Relaxed structures: F-43m YNiBi(110) on F-43m CdTe(110)

1 cell of YNiBi(110) on 1 of CdTe(110), with [1-10] along [1-10]; the film is strained by +1.6% and +1.6% in the plane and −1.0% along its normal. The learned potential PET-MAD placed the film on the substrate, for up to three pairs of terminations. DFT then relaxed up to 6 Å on each side of the interface, with the rest of the substrate held and the rest of the film rigid, and the same atoms of each slab alone.

The strained slab of F-43m YNiBi(110) alone (10 Bi, 10 Ni and 10 Y atoms), relaxed in r2SCAN+rVV10:
30
Lattice="4.6152 0 0 0 6.5269 0 0 0 33.6" pbc="T T F"
Bi 0.027 4.93 6.529
Y 0.027 1.705 6.755
Ni 2.335 3.32 6.897
Ni 0.027 0.08 8.917
Bi 2.335 1.625 8.938
Y 2.334 4.926 8.897
Y 0.027 1.677 11.178
Ni 2.335 3.279 11.187
Bi 0.027 4.922 11.165
Ni 0.027 0.021 13.421
Bi 2.335 1.648 13.419
Y 2.334 4.926 13.421
Y 0.027 1.663 15.672
Ni 2.335 3.284 15.672
Bi 0.028 4.911 15.67
Ni 0.027 0.021 17.922
Bi 2.335 1.648 17.92
Y 2.334 4.926 17.922
Y 0.027 1.663 20.173
Ni 2.335 3.284 20.173
Bi 0.028 4.911 20.171
Ni 0.027 0.021 22.423
Bi 2.335 1.648 22.421
Y 2.334 4.926 22.423
Y 0.027 1.667 24.702
Ni 2.335 3.282 24.713
Bi 0.024 4.901 24.679
Ni 0.027 0.1 26.74
Y 2.331 4.95 26.888
Bi 2.337 1.619 27.056
